Relaxed point defects in ZnSc2O4 (Fd-3m)

Each is one defect in a periodic cell, named by the atoms that it adds and removes. Nearby atoms may have rearranged, and its site needn't be the most stable one. Unless it was free, the lattice is the bulk crystal's, which may come from another functional.

One O vacancy (O47Sc24Zn12, charge +2), loosely relaxed in r2SCAN:
83
Lattice="-8.7267 -4.3634 4.3634 -4.3634 4.3634 8.7267 -4.3634 8.7267 -4.3634" pbc="T T T"
Sc -4.364 6.52 -2.171
O -6.48 6.602 -2.109
O -10.853 4.272 -0.093
O -4.431 6.632 -0.081
O -6.461 8.651 -0.078
Sc -2.219 2.198 -0.008
Sc -8.75 4.395 0.021
Sc -6.521 6.541 -0.035
O -4.296 2.099 0.088
O -6.641 4.448 0.071
O -8.665 6.499 0.155
Zn -12.389 5.073 0.702
Zn -7.639 1.085 1.085
Zn -7.633 9.828 1.055
O -4.301 0.058 2.11
O -10.989 2.117 2.103
O -2.25 2.097 2.11
Sc -6.52 4.327 2.147
O -8.668 4.51 2.129
O -6.54 6.477 2.112
Sc -10.891 0.013 2.201
Sc -2.217 -0.011 2.187
Sc -4.346 2.163 2.196
O -6.474 2.251 2.245
O -13.185 4.271 2.237
Sc -8.487 6.588 2.233
O -8.791 -0.073 2.27
O -4.441 4.273 2.251
O -8.823 8.635 2.266
Zn -5.461 -1.098 3.291
Zn -9.823 3.288 3.27
Zn -5.393 7.661 3.297
O -8.824 -2.122 4.267
O -10.822 -0.073 4.301
Sc -6.581 2.197 4.311
O -4.467 2.252 4.293
O -6.482 4.287 4.264
Sc -13.072 4.394 4.339
O -8.821 6.629 4.272
O -10.824 8.633 4.269
Sc -8.705 -0.027 4.387
O -8.669 2.088 4.424
Sc -4.369 4.36 4.359
O -10.964 4.509 4.425
O -12.938 6.497 4.428
Sc -8.703 8.742 4.387
O -6.615 8.791 4.437
O -8.661 10.85 4.431
O -6.6 0.057 4.512
Sc -10.86 6.587 4.605
Zn -12.009 1.082 5.453
Zn -7.624 5.429 5.468
Zn -12.034 9.826 5.457
O -13.02 4.449 6.449
O -8.582 0.056 6.492
Sc -8.782 2.196 6.512
O -6.633 2.183 6.459
O -4.286 4.446 6.481
O -8.655 8.79 6.475
Sc -6.505 0.237 6.588
O -10.849 2.249 6.617
Sc -10.944 4.325 6.575
O -8.827 4.286 6.609
Sc -13.127 6.543 6.571
O -10.98 6.475 6.552
O -15.201 6.603 6.611
O -6.484 6.628 6.609
O -13.169 8.653 6.632
Zn -9.802 -1.099 7.631
Zn -5.464 3.307 7.627
Zn -9.793 7.659 7.699
O -8.798 2.25 8.626
Sc -10.895 2.163 8.745
O -10.843 4.274 8.653
Sc -8.734 4.358 8.722
Sc -15.261 6.521 8.728
O -13.173 6.633 8.662
O -10.982 0.058 8.791
O -13.004 2.102 8.795
O -6.611 4.445 8.805
O -10.982 2.098 10.841
Sc -10.904 -0.01 10.875
Sc -13.101 2.198 10.872

One O vacancy (O47Sc24Zn12, charge +1, atomic moments summing to 0.4 μB), loosely relaxed in r2SCAN:
83
Lattice="-8.7267 -4.3634 4.3634 -4.3634 4.3634 8.7267 -4.3634 8.7267 -4.3634" pbc="T T T"
Sc -4.364 6.533 -2.182
O -6.477 6.611 -2.109
O -10.846 4.281 -0.082
O -4.44 6.624 -0.08
O -6.468 8.652 -0.08
Sc -2.195 2.184 -0.003
Sc -8.743 4.378 0.008
Sc -6.537 6.544 -0.022
O -4.292 2.103 0.082
O -6.632 4.441 0.072
O -8.662 6.483 0.111
Zn -12.092 5.356 1.001
Zn -7.642 1.088 1.088
Zn -7.633 9.826 1.068
O -4.296 0.067 2.107
O -10.987 2.112 2.105
O -2.253 2.104 2.11
O -8.662 4.471 2.116
O -6.604 6.476 2.111
Sc -10.901 0.004 2.191
Sc -2.197 -0.004 2.177
Sc -4.354 2.172 2.189
O -6.474 2.253 2.249
O -13.174 4.28 2.245
Sc -6.535 4.343 2.164
Sc -8.618 6.565 2.204
O -8.797 -0.076 2.262
O -4.443 4.283 2.25
O -8.81 8.644 2.257
Zn -5.462 -1.091 3.286
Zn -9.821 3.279 3.271
Zn -5.423 7.641 3.283
O -8.807 -2.124 4.285
O -10.83 -0.077 4.295
Sc -6.561 2.193 4.334
O -4.452 2.255 4.289
O -6.479 4.289 4.276
Sc -13.085 4.377 4.348
O -8.812 6.619 4.28
O -10.834 8.643 4.281
Sc -8.72 -0.021 4.372
O -8.659 2.095 4.432
Sc -4.367 4.362 4.359
O -10.976 4.47 4.431
O -12.981 6.481 4.431
Sc -8.719 8.73 4.373
O -6.619 8.792 4.435
O -8.659 10.833 4.432
O -6.614 0.07 4.476
Sc -10.888 6.564 4.475
Zn -12.005 1.086 5.449
Zn -7.629 5.442 5.462
Zn -12.023 9.825 5.457
O -8.617 0.069 6.479
O -6.624 2.125 6.468
Sc -8.758 2.192 6.53
O -13.02 4.442 6.46
O -4.291 4.439 6.47
O -10.981 6.475 6.489
O -8.657 8.791 6.473
Sc -6.524 0.111 6.569
O -10.844 2.252 6.616
Sc -10.927 4.341 6.558
O -8.816 4.288 6.612
Sc -13.114 6.545 6.556
O -15.201 6.611 6.615
O -6.476 6.621 6.616
O -13.171 8.653 6.625
Zn -9.807 -1.092 7.631
Zn -5.455 3.294 7.636
Zn -9.809 7.641 7.67
O -8.803 2.255 8.639
O -10.843 4.284 8.65
Sc -10.903 2.172 8.736
Sc -8.733 4.361 8.723
Sc -15.273 6.534 8.728
O -13.171 6.625 8.653
O -10.984 0.067 8.796
O -13.01 2.104 8.8
O -6.622 4.438 8.799
O -10.982 2.105 10.838
Sc -10.913 -0.004 10.895
Sc -13.095 2.184 10.897

One Sc vacancy (O48Sc23Zn12, charge -2, atomic moments summing to 0.8 μB), loosely relaxed in r2SCAN:
83
Lattice="-8.7267 -4.3634 4.3634 -4.3634 4.3634 8.7267 -4.3634 8.7267 -4.3634" pbc="T T T"
Sc -4.424 6.408 -2.263
Sc -6.521 8.724 -2.184
O -6.513 6.621 -2.107
O -10.857 4.28 -0.073
O -4.444 6.626 -0.091
O -6.438 8.653 -0.098
Sc -2.174 2.197 0.007
Sc -6.544 6.544 -0.001
O -4.284 2.09 0.095
Sc -8.779 4.363 0.051
O -6.648 4.435 0.093
O -8.644 6.464 0.09
Zn -7.617 9.818 1.05
Zn -7.694 1.087 1.078
Zn -11.955 5.464 1.131
O -8.795 8.669 2.048
O -4.286 0.072 2.121
O -11.023 2.066 2.064
O -2.246 2.112 2.116
O -8.654 4.448 2.129
O -6.574 6.468 2.105
Sc -4.361 2.18 2.18
O -6.476 2.25 2.245
O -13.16 4.278 2.23
O -4.439 4.287 2.241
Sc -6.567 4.365 2.179
O -8.806 -0.089 2.264
O -10.79 6.66 2.296
Sc -8.663 6.681 2.264
Sc -10.804 8.793 2.276
Zn -9.857 3.261 3.227
Zn -5.442 -1.087 3.329
Zn -5.416 7.635 3.257
O -8.789 -2.117 4.299
O -10.824 -0.089 4.286
O -4.439 2.271 4.265
O -6.448 4.275 4.284
Sc -13.034 4.362 4.308
Sc -4.347 4.364 4.349
O -8.776 6.442 4.306
O -11.028 8.668 4.288
Sc -8.726 -0.001 4.362
O -6.629 0.089 4.439
O -8.661 2.115 4.425
Sc -6.549 2.166 4.354
O -10.956 4.445 4.433
O -12.994 6.462 4.444
Sc -10.819 6.677 4.423
O -6.42 8.783 4.436
O -8.673 11.009 4.416
Zn -12.011 1.085 5.399
Zn -7.616 5.417 5.468
Zn -12.032 9.817 5.465
O -12.993 4.436 6.439
O -4.283 4.45 6.45
Sc -6.645 8.658 6.448
O -8.644 0.087 6.461
Sc -8.731 2.166 6.537
O -6.628 2.163 6.458
Sc -10.906 4.364 6.521
Sc -13.088 6.546 6.544
O -10.981 6.468 6.512
O -10.841 2.25 6.611
O -8.802 4.276 6.637
O -15.195 6.621 6.574
O -6.458 6.563 6.63
Sc -15.269 8.724 6.566
O -13.182 8.655 6.647
O -8.654 8.783 6.675
Zn -9.757 -1.087 7.648
Zn -5.47 3.309 7.617
Zn -9.831 7.632 7.673
O -8.821 2.27 8.647
O -10.849 4.289 8.65
O -13.181 6.627 8.643
Sc -10.907 2.181 8.726
Sc -8.739 4.362 8.738
Sc -15.353 6.41 8.662
O -10.964 0.073 8.802
O -12.993 2.092 8.803
O -6.638 4.45 8.802
O -10.972 2.112 10.84
Sc -13.082 2.197 10.913

One interstitial O atom (O49Sc24Zn12, charge -2), loosely relaxed in r2SCAN:
85
Lattice="-8.7267 -4.3634 4.3634 -4.3634 4.3634 8.7267 -4.3634 8.7267 -4.3634" pbc="T T T"
Sc -4.398 6.534 -2.194
O -6.499 6.615 -2.095
O -4.258 2.083 -0.053
O -10.853 4.28 -0.085
O -4.475 6.636 -0.084
O -6.514 8.661 -0.067
Sc -2.146 2.165 -0.019
Sc -8.743 4.339 -0.017
Sc -6.58 6.54 0.033
O -6.649 4.422 0.069
O -8.674 6.434 0.089
Zn -7.631 1.095 1.117
Zn -12.001 5.459 1.099
Zn -7.643 9.848 1.066
O -4.292 0.055 2.045
O -2.232 2.1 2.047
Sc -4.41 2.183 2.035
O -11 2.115 2.119
O -8.673 4.329 2.095
O -4.486 4.327 2.119
O -6.63 6.401 2.118
Sc -10.871 0.03 2.237
Sc -2.207 0.007 2.158
Sc -6.587 4.297 2.204
Sc -8.787 6.424 2.238
Sc -10.697 8.932 2.227
O -8.782 -0.088 2.255
O -6.469 2.226 2.273
O -13.184 4.284 2.254
O -10.859 6.626 2.259
O -8.654 8.335 2.469
Zn -5.499 7.625 3.246
Zn -5.422 -1.084 3.267
Zn -9.818 3.228 3.314
O -4.266 2.433 3.959
Sc -4.287 4.413 4.217
O -8.775 -2.134 4.253
O -10.784 -0.07 4.309
O -6.42 4.298 4.304
Sc -10.967 6.573 4.328
O -10.795 8.669 4.328
Sc -8.599 -0.031 4.361
O -8.639 2.066 4.41
Sc -13.121 4.366 4.353
O -11.031 4.436 4.425
O -13.059 6.475 4.431
O -8.856 6.491 4.379
Sc -8.664 8.591 4.438
O -6.552 0.072 4.451
O -6.579 8.788 4.488
O -8.632 10.768 4.48
Sc -6.329 2.206 4.567
Zn -12.023 1.095 5.392
Zn -12.016 9.839 5.417
Zn -7.629 5.381 5.494
O -4.983 1.681 6.045
O -8.621 0.03 6.449
O -4.258 4.467 6.39
Sc -8.913 2.085 6.465
Sc -10.949 4.397 6.545
O -13.073 4.459 6.457
O -11.029 6.497 6.459
Sc -13.119 6.558 6.542
O -8.624 8.794 6.542
O -10.989 2.292 6.634
O -7.024 2.285 6.647
O -8.901 4.284 6.575
O -15.181 6.649 6.632
O -6.466 6.626 6.602
O -13.168 8.666 6.609
Zn -5.347 3.098 7.459
Zn -9.821 -1.084 7.581
Zn -9.839 7.632 7.622
O -10.823 4.333 8.643
Sc -8.651 4.31 8.629
O -13.17 6.601 8.649
O -8.88 2.242 8.672
Sc -15.292 6.531 8.723
O -10.937 0.127 8.767
O -13.027 2.16 8.778
Sc -10.928 2.257 8.759
O -6.589 4.433 8.791
O -10.991 2.127 10.846
Sc -10.919 0.013 10.881
Sc -13.113 2.158 10.871

One interstitial O atom (O49Sc24Zn12, charge -1, atomic moments summing to 0.9 μB), loosely relaxed in r2SCAN:
85
Lattice="-8.7267 -4.3634 4.3634 -4.3634 4.3634 8.7267 -4.3634 8.7267 -4.3634" pbc="T T T"
Sc -4.381 6.529 -2.192
O -6.484 6.609 -2.107
O -10.831 4.282 -0.079
O -4.461 6.626 -0.088
O -6.496 8.646 -0.08
O -4.264 2.076 -0.017
Sc -2.154 2.172 -0.016
Sc -8.715 4.343 -0.014
Sc -6.565 6.537 0.02
O -6.621 4.415 0.07
O -8.661 6.438 0.075
Zn -7.63 1.095 1.107
Zn -11.989 5.456 1.098
Zn -7.688 9.836 1.099
O -4.288 0.045 2.047
O -10.985 2.106 2.122
O -2.24 2.094 2.053
Sc -4.4 2.164 2.078
O -8.659 4.361 2.102
O -6.616 6.407 2.112
O -8.783 -0.088 2.248
Sc -10.878 0.013 2.214
Sc -2.197 0 2.173
O -13.173 4.281 2.249
Sc -6.564 4.313 2.193
O -4.458 4.288 2.176
Sc -8.761 6.46 2.205
Sc -10.785 8.864 2.213
O -6.469 2.226 2.289
O -10.842 6.648 2.252
O -8.627 8.439 2.332
Zn -5.483 7.622 3.244
Zn -5.428 -1.095 3.264
Zn -9.817 3.243 3.306
O -4.264 2.311 4.06
O -8.778 -2.136 4.259
O -10.793 -0.077 4.299
Sc -8.631 -0.039 4.347
O -6.425 4.279 4.304
Sc -4.294 4.365 4.272
O -8.827 6.548 4.326
Sc -10.943 6.568 4.336
O -10.79 8.673 4.297
O -8.635 2.069 4.415
Sc -13.111 4.364 4.351
O -11.012 4.444 4.427
O -13.039 6.475 4.421
Sc -8.663 8.646 4.384
O -6.565 0.075 4.453
Sc -6.425 2.201 4.498
O -6.581 8.791 4.467
O -8.625 10.791 4.471
Zn -12.033 1.078 5.399
Zn -12.012 9.833 5.421
Zn -7.641 5.402 5.473
O -5.174 1.794 6.141
O -8.629 0.036 6.447
O -4.254 4.465 6.417
Sc -8.929 2.094 6.471
Sc -10.949 4.399 6.549
O -13.059 4.453 6.455
Sc -13.121 6.549 6.527
O -11.017 6.493 6.454
O -8.624 8.787 6.492
O -10.97 2.277 6.62
O -8.886 4.275 6.574
O -15.205 6.634 6.626
O -6.473 6.614 6.602
O -13.162 8.657 6.609
O -6.994 2.282 6.658
Zn -9.827 -1.096 7.592
Zn -5.381 3.25 7.609
Zn -9.819 7.63 7.611
O -8.872 2.233 8.65
O -10.825 4.319 8.644
Sc -8.675 4.309 8.644
O -13.162 6.606 8.64
Sc -15.275 6.539 8.734
O -10.946 0.107 8.78
O -13.029 2.119 8.777
Sc -10.933 2.236 8.752
O -6.584 4.422 8.781
O -10.992 2.125 10.839
Sc -10.908 0.014 10.896
Sc -13.115 2.162 10.874

One interstitial Sc atom (O48Sc25Zn12, charge +3), loosely relaxed in r2SCAN:
85
Lattice="-8.7267 -4.3634 4.3634 -4.3634 4.3634 8.7267 -4.3634 8.7267 -4.3634" pbc="T T T"
Sc -4.352 6.572 -2.194
O -6.486 6.654 -2.113
O -10.825 4.332 -0.073
O -4.431 6.664 -0.087
O -4.315 2.108 0.036
Sc -2.193 2.211 -0.022
Sc -8.736 4.379 0.023
Sc -6.469 6.498 -0.016
O -8.642 6.622 0.022
O -6.593 8.665 -0.033
O -6.627 4.462 0.071
Zn -7.638 1.097 1.098
Zn -11.982 5.511 1.066
Zn -6.808 9.237 1.876
Sc -2.111 0.05 2.116
O -10.985 2.12 2.128
O -2.305 2.117 2.08
Sc -4.423 2.278 2.078
O -8.675 4.468 2.107
O -6.645 6.545 2.089
O -8.753 8.665 2.135
O -8.797 -0.085 2.248
Sc -10.887 0.011 2.179
O -4.288 0.04 2.227
O -6.524 2.316 2.239
O -4.463 4.316 2.24
Sc -6.56 4.408 2.188
Sc -8.77 6.503 2.229
O -13.157 4.329 2.256
O -10.839 6.66 2.269
Zn -4.969 -1.832 2.534
Zn -9.854 3.289 3.288
Zn -5.403 7.539 3.352
O -4.563 2.18 4.187
O -8.813 -2.096 4.282
O -10.822 -0.059 4.268
Sc -8.706 -0.012 4.341
O -6.502 4.347 4.285
Sc -13.068 4.412 4.338
O -8.806 6.647 4.277
O -10.801 8.66 4.299
O -6.619 8.834 4.345
Sc -4.476 0.156 4.372
Sc -6.686 2.301 4.363
Sc -4.385 4.301 4.373
Sc -10.907 6.546 4.371
Sc -8.723 8.753 4.391
O -8.64 10.847 4.436
O -6.536 0.184 4.527
O -8.724 2.111 4.452
O -11.014 4.457 4.451
O -13.018 6.507 4.453
Zn -11.996 1.097 5.419
Zn -11.915 9.809 5.395
Zn -7.666 5.481 5.478
O -8.644 8.828 6.45
O -8.684 0.079 6.476
O -6.695 2.147 6.502
Sc -8.79 2.185 6.547
O -4.327 4.403 6.462
O -13.145 4.495 6.466
O -10.972 6.491 6.474
Sc -6.647 0.046 6.619
O -10.886 2.276 6.603
O -8.858 4.297 6.628
Sc -10.964 4.378 6.566
O -6.491 6.64 6.604
Sc -13.024 6.656 6.561
O -13.178 8.795 6.633
O -15.11 6.651 6.706
Zn -9.866 -1.111 7.632
Zn -5.479 3.264 7.64
Zn -9.814 7.665 7.614
Sc -10.978 2.135 8.671
O -8.844 2.27 8.738
O -10.863 4.27 8.653
Sc -8.757 4.385 8.682
O -13.134 6.688 8.669
O -11.03 0.027 8.788
O -13.043 2.039 8.808
O -6.654 4.453 8.802
Sc -15.239 6.615 8.798
O -11.056 2.021 10.755
Sc -10.984 -0.059 10.892
Sc -13.123 2.158 10.91

O in place of one Zn atom (O49Sc24Zn11, charge +2), loosely relaxed in r2SCAN:
84
Lattice="-8.7267 -4.3634 4.3634 -4.3634 4.3634 8.7267 -4.3634 8.7267 -4.3634" pbc="T T T"
Sc -4.348 6.435 -2.196
O -6.42 6.669 -2.141
O -10.739 4.188 -0.166
O -4.431 6.67 -0.124
O -6.424 8.664 -0.114
Sc -2.193 2.2 -0.014
Sc -8.719 4.357 -0.009
Sc -6.54 6.544 -0.044
O -4.296 2.093 0.08
O -6.597 4.462 0.062
O -8.648 6.48 0.079
Zn -7.619 1.079 1.088
Zn -7.642 9.829 1.06
O -12.005 5.455 1.488
O -4.276 0.069 2.116
O -11.001 2.115 2.105
O -2.245 2.099 2.106
O -8.658 4.459 2.101
O -6.617 6.484 2.086
O -8.802 -0.067 2.233
Sc -2.273 0.023 2.179
Sc -4.367 2.206 2.173
O -6.464 2.256 2.243
Sc -6.531 4.348 2.164
O -4.439 4.298 2.233
O -12.822 4.635 2.241
O -11.196 6.278 2.239
Sc -8.628 6.531 2.16
O -8.854 8.604 2.221
Zn -5.492 -1.112 3.285
Zn -9.823 3.278 3.272
Zn -5.447 7.618 3.314
O -8.893 -2.011 4.203
O -8.852 6.606 4.235
O -10.841 8.606 4.242
O -10.864 -0.049 4.263
Sc -6.55 2.195 4.334
O -4.442 2.248 4.275
O -6.473 4.295 4.266
Sc -8.723 8.718 4.321
Sc -8.743 0.018 4.352
O -8.651 2.129 4.428
Sc -4.361 4.359 4.351
O -6.639 8.775 4.421
O -8.657 10.825 4.447
O -6.627 0.071 4.456
Sc -13.083 4.368 4.504
O -10.987 4.44 4.476
O -13.01 6.463 4.477
Sc -10.915 6.538 4.503
Zn -11.994 1.101 5.44
Zn -7.634 5.45 5.43
Zn -12.001 9.825 5.421
O -4.28 4.435 6.448
O -8.666 8.791 6.448
O -8.643 0.072 6.469
Sc -6.567 0.115 6.538
O -6.611 2.12 6.47
Sc -8.749 2.198 6.52
O -13.015 4.433 6.514
O -10.98 6.47 6.512
O -10.835 2.261 6.615
O -8.801 4.298 6.614
Sc -10.902 4.353 6.593
O -15.201 6.586 6.604
Sc -13.101 6.558 6.58
O -6.49 6.614 6.587
O -13.134 8.656 6.6
Zn -9.809 -1.098 7.645
Zn -5.416 3.318 7.647
Zn -9.807 7.625 7.68
O -8.783 2.255 8.631
Sc -10.888 2.159 8.73
O -10.813 4.273 8.668
Sc -8.713 4.355 8.71
Sc -15.264 6.532 8.722
O -13.146 6.606 8.662
O -10.978 0.06 8.788
O -13.001 2.097 8.789
O -6.595 4.443 8.825
O -10.976 2.096 10.823
Sc -10.905 -0.009 10.894
Sc -13.083 2.176 10.898
Sc -15.249 4.344 10.886

O in place of one Zn atom (O49Sc24Zn11, charge -2), loosely relaxed in r2SCAN:
84
Lattice="-8.7267 -4.3634 4.3634 -4.3634 4.3634 8.7267 -4.3634 8.7267 -4.3634" pbc="T T T"
O -4.673 8.454 -2.262
Sc -4.405 6.42 -2.191
O -6.506 6.584 -2.091
O -10.701 4.197 -0.208
O -4.408 6.638 -0.105
O -6.464 8.678 -0.097
Sc -2.142 2.162 -0.001
Sc -8.721 4.378 -0.041
Sc -6.504 6.581 0.035
O -4.301 2.118 0.066
O -6.576 4.467 0.075
O -8.618 6.499 0.056
Zn -7.631 1.098 1.079
Zn -7.614 9.844 1.065
O -4.376 0.087 2.093
O -11.013 2.087 2.116
O -2.275 2.069 2.113
O -8.633 4.447 2.085
O -6.582 6.486 2.11
O -8.787 -0.052 2.227
Sc -2.327 -0.054 2.19
Sc -4.374 2.214 2.156
O -6.472 2.278 2.242
O -4.433 4.303 2.24
Sc -6.549 4.383 2.173
Sc -8.736 6.557 2.162
O -8.749 8.695 2.228
O -12.273 4.986 2.341
O -10.674 6.797 2.376
Zn -9.863 3.325 3.222
Zn -5.414 7.665 3.247
Zn -5.501 -1.122 3.296
O -8.899 -1.996 4.177
Sc -13.013 4.435 4.179
O -10.857 -0.063 4.277
O -4.444 2.267 4.262
O -6.461 4.298 4.273
Sc -10.881 6.576 4.349
O -8.749 6.62 4.293
O -10.786 8.704 4.307
Sc -8.669 8.71 4.312
Sc -8.729 -0.015 4.359
O -6.614 0.101 4.428
O -8.657 2.137 4.415
Sc -6.557 2.195 4.351
Sc -4.354 4.369 4.353
O -6.579 8.8 4.426
O -8.646 10.802 4.425
O -10.891 4.454 4.505
O -13.006 6.539 4.48
Zn -11.995 1.106 5.424
Zn -7.628 5.454 5.448
Zn -12.003 9.812 5.418
O -13.008 4.442 6.403
O -8.632 8.736 6.442
Sc -6.523 0.026 6.55
O -8.648 0.101 6.469
Sc -8.725 2.202 6.515
O -6.616 2.162 6.456
Sc -10.933 4.364 6.531
O -4.285 4.429 6.451
Sc -13.09 6.531 6.537
O -10.977 6.474 6.494
Sc -15.25 8.711 6.542
O -10.833 2.252 6.604
O -8.804 4.302 6.614
O -15.191 6.599 6.599
O -6.475 6.605 6.596
O -13.129 8.658 6.576
Zn -9.787 -1.124 7.596
Zn -9.828 7.634 7.636
Zn -5.435 3.289 7.667
O -8.801 2.273 8.63
O -10.851 4.279 8.646
Sc -10.899 2.17 8.706
Sc -8.763 4.389 8.69
Sc -15.264 6.594 8.738
O -13.132 6.611 8.652
O -10.979 0.068 8.758
O -13.003 2.108 8.776
O -6.676 4.418 8.79
O -10.971 2.103 10.804
Sc -13.076 2.178 10.93
Sc -15.237 4.343 10.888

O in place of one Zn atom (O49Sc24Zn11, charge -4), loosely relaxed in r2SCAN:
84
Lattice="-8.7267 -4.3634 4.3634 -4.3634 4.3634 8.7267 -4.3634 8.7267 -4.3634" pbc="T T T"
Sc -4.353 6.561 -2.188
Sc -6.526 8.686 -2.204
O -6.484 6.561 -2.116
O -10.725 4.183 -0.171
Sc -2.223 2.093 -0.132
O -4.416 6.574 -0.063
O -6.476 8.624 -0.061
Sc -8.756 4.37 0.012
Sc -6.515 6.516 -0.014
O -4.354 2.092 0.08
O -6.599 4.422 0.069
O -8.609 6.467 0.077
Zn -7.647 1.077 1.113
Zn -7.631 9.788 1.097
O -2.276 2.037 2.042
O -4.306 0.052 2.138
O -10.972 2.109 2.111
O -8.584 4.402 2.116
O -6.505 6.427 2.092
O -8.811 -0.058 2.231
Sc -10.885 0.014 2.198
O -6.442 2.227 2.238
Sc -4.323 2.161 2.181
O -4.408 4.246 2.238
Sc -6.512 4.319 2.17
Sc -8.617 6.572 2.22
Sc -11.096 8.487 2.184
O -8.771 8.656 2.257
O -13.275 4.168 2.364
O -10.485 6.538 2.517
Zn -5.483 -1.149 3.294
Zn -9.787 3.263 3.269
Zn -5.443 7.643 3.27
O -9.056 -2.173 3.932
O -10.883 -0.126 4.292
O -4.418 2.215 4.273
O -6.461 4.241 4.272
Sc -13.064 4.343 4.339
O -10.84 8.616 4.319
Sc -8.742 8.751 4.332
O -6.597 0.061 4.408
O -8.625 2.095 4.406
Sc -6.537 2.082 4.353
Sc -4.335 4.317 4.355
Sc -10.784 6.476 4.413
O -8.674 6.653 4.365
O -6.609 8.81 4.428
O -8.649 10.84 4.429
O -10.947 4.381 4.493
O -12.95 6.419 4.471
Sc -8.747 -0.235 4.56
Zn -7.607 5.41 5.427
Zn -12.012 9.8 5.402
Zn -11.955 1.072 5.459
O -8.111 -1.51 5.941
O -6.594 2.09 6.446
O -4.313 4.41 6.425
Sc -8.659 2.326 6.471
O -13.041 4.461 6.481
O -10.993 6.474 6.537
Sc -13.094 6.578 6.52
O -6.537 6.649 6.49
O -8.65 8.808 6.464
O -10.887 2.33 6.588
Sc -10.961 4.368 6.613
O -15.196 6.595 6.602
O -13.151 8.666 6.598
O -8.931 0.472 6.687
O -8.844 4.406 6.662
Zn -9.491 -1.355 7.312
Zn -5.45 3.266 7.606
Zn -9.802 7.644 7.623
Sc -10.851 2.048 8.647
O -13 2.061 8.682
O -8.789 2.314 8.684
O -10.874 4.238 8.686
Sc -15.251 6.564 8.719
O -13.134 6.601 8.652
O -11.021 0.043 8.838
Sc -8.798 4.351 8.782
O -6.68 4.365 8.771
O -10.971 2.103 10.785
Sc -13.098 2.23 10.787
Sc -10.938 0.006 10.929

O in place of one Zn atom (O49Sc24Zn11, charge +1, atomic moments summing to 0.9 μB), loosely relaxed in r2SCAN:
84
Lattice="-8.7267 -4.3634 4.3634 -4.3634 4.3634 8.7267 -4.3634 8.7267 -4.3634" pbc="T T T"
Sc -4.338 6.444 -2.193
O -6.418 6.671 -2.141
O -10.724 4.178 -0.194
O -4.438 6.66 -0.117
O -6.43 8.659 -0.108
Sc -2.174 2.205 -0.028
Sc -8.74 4.356 -0.019
Sc -6.546 6.54 -0.047
O -4.297 2.094 0.074
O -6.595 4.459 0.055
O -8.652 6.486 0.08
Zn -7.622 1.081 1.082
Zn -7.644 9.831 1.056
O -12 5.446 1.561
O -4.269 0.069 2.118
O -10.999 2.116 2.101
O -2.247 2.104 2.104
O -8.657 4.456 2.102
O -6.624 6.484 2.086
O -8.805 -0.053 2.216
Sc -2.26 0.033 2.18
Sc -4.36 2.206 2.164
O -6.461 2.259 2.241
Sc -6.536 4.348 2.155
O -4.442 4.297 2.232
Sc -8.637 6.528 2.166
O -8.855 8.607 2.217
O -12.849 4.596 2.307
O -11.156 6.296 2.304
Zn -5.494 -1.107 3.285
Zn -9.827 3.28 3.272
Zn -5.447 7.617 3.316
O -8.912 -1.995 4.177
O -8.842 6.613 4.24
O -10.838 8.612 4.247
O -10.876 -0.039 4.255
Sc -8.752 -0.003 4.336
Sc -6.556 2.191 4.329
O -4.447 2.251 4.27
O -6.473 4.292 4.261
Sc -8.719 8.727 4.317
O -8.654 2.13 4.423
Sc -4.357 4.367 4.354
O -6.642 8.779 4.409
O -8.665 10.832 4.443
O -6.627 0.071 4.455
Sc -13.086 4.36 4.512
O -10.982 4.436 4.491
O -13.006 6.46 4.481
Sc -10.907 6.54 4.507
Zn -11.994 1.096 5.441
Zn -7.63 5.449 5.43
Zn -11.998 9.827 5.421
O -4.287 4.43 6.447
O -8.671 8.797 6.445
O -8.647 0.074 6.465
Sc -6.576 0.1 6.537
O -6.617 2.108 6.467
Sc -8.756 2.193 6.512
O -13.008 4.432 6.524
O -10.976 6.465 6.518
Sc -15.267 8.715 6.541
O -10.839 2.256 6.614
O -8.793 4.295 6.614
Sc -10.897 4.35 6.6
O -15.199 6.575 6.589
Sc -13.105 6.564 6.581
O -6.5 6.621 6.573
O -13.119 8.659 6.585
Zn -9.804 -1.1 7.642
Zn -5.427 3.312 7.641
Zn -9.803 7.627 7.677
O -8.782 2.255 8.628
Sc -10.893 2.157 8.735
O -10.805 4.271 8.674
Sc -8.708 4.355 8.71
Sc -15.262 6.556 8.714
O -13.139 6.601 8.66
O -10.977 0.061 8.776
O -13.002 2.099 8.782
O -6.596 4.44 8.824
O -10.972 2.101 10.823
Sc -13.085 2.178 10.915
Sc -15.244 4.348 10.874
